Relaxed surfaces of PdNb2Te6 (C2/m)

Miller indices refer to the conventional cell with roughly a = 20.5 Å, b = 3.7 Å, c = 9.5 Å, beta = 135.7°. A slab's termination, or an adsorbate's site, needn't be the most stable one. Unless it was free, the lattice is the bulk crystal's, which may come from another functional.

A (001) slab (4 Nb, 2 Pd and 12 Te atoms), relaxed in r2SCAN:
18
Lattice="3.7147 0 0 1.8573 10.3162 0 0 0 25.3012" pbc="T T F"
Te 3.715 4.56 7.374
Te 1.857 1.32 8.04
Te 1.857 8.015 8.025
Nb 1.857 3.879 9.355
Nb 3.715 6.411 9.479
Pd 1.857 10.305 9.481
Te 3.715 2.321 10.844
Te 3.715 8.931 10.87
Te 1.857 5.724 11.429
Te 1.857 1.024 13.872
Te 1.857 8.133 14.431
Te 3.715 4.427 14.458
Nb 3.715 0.336 15.822
Pd 3.715 6.759 15.82
Nb 1.857 2.868 15.946
Te 1.857 5.428 17.261
Te 3.715 9.049 17.276
Te 3.715 2.188 17.927
